Relaxed surfaces of TaW3B4 (Pmm2)

Miller indices refer to the conventional cell with roughly a = 3.1 Å, b = 3.2 Å, c = 8.5 Å. A slab's termination, or an adsorbate's site, needn't be the most stable one. Unless it was free, the lattice is the bulk crystal's, which may come from another functional.

A (001) slab with H added as an adsorbate (B16HTa4W12), relaxed in RPBE with the first 16 atoms held:
33
Lattice="0 6.4519 0 -6.2398 -3.2259 0 0 0 22.4519" pbc="T T F"
B -3.12 0 6.393
B 0 0 6.393
B -3.12 3.226 6.393
B 0 3.226 6.393
W -4.68 -1.613 6.892
W -4.68 1.613 6.892
W -1.56 1.613 6.892
W -1.56 4.839 6.892
Ta -3.12 0 8.741
Ta 0 0 8.741
Ta -3.12 3.226 8.741
Ta 0 3.226 8.741
B -4.68 -1.613 9.512
B -4.68 1.613 9.512
B -1.56 1.613 9.512
B -1.56 4.839 9.512
B 0 1.613 10.534
B -3.139 1.613 10.589
B -3.101 4.839 10.589
B 0 4.839 10.572
W -4.696 -0.015 11.243
W -1.544 0.015 11.243
W -4.696 3.241 11.243
W -1.544 3.211 11.243
W -3.128 1.613 13.073
W -3.111 4.839 13.073
W 0 4.839 13.082
W 0 1.613 13.26
B -4.669 0.012 13.534
B -1.571 -0.012 13.534
B -4.669 3.214 13.534
B -1.571 3.238 13.534
H 0 1.613 14.976

A (001) slab with H added as an adsorbate (B16HTa4W12), relaxed in RPBE with the first 16 atoms held:
33
Lattice="0 6.4519 0 -6.2398 -3.2259 0 0 0 22.4519" pbc="T T F"
B -4.68 0 6.411
B -1.56 0 6.411
B -4.68 3.226 6.411
B -1.56 3.226 6.411
W -3.12 -1.613 6.859
W -3.12 1.613 6.859
W 0 1.613 6.859
W 0 4.839 6.859
W -4.68 0 8.692
W -1.56 0 8.692
W -4.68 3.226 8.692
W -1.56 3.226 8.692
B -3.12 -1.613 9.425
B -3.12 1.613 9.425
B 0 1.613 9.425
B 0 4.839 9.425
B -4.68 -1.613 10.427
B -4.68 1.613 10.488
B -1.574 1.613 10.499
B -1.545 4.839 10.499
Ta -6.235 -3.22 11.199
Ta -6.235 -0.006 11.199
Ta -3.125 -0.006 11.199
Ta -3.125 3.232 11.199
W -1.548 1.613 13.049
W -1.572 4.839 13.049
W -4.68 1.613 13.058
W -4.68 -1.613 13.297
B -3.107 0.012 13.562
B -3.107 3.214 13.562
B -0.012 3.238 13.562
B -0.012 6.44 13.562
H -4.68 -1.613 15.01
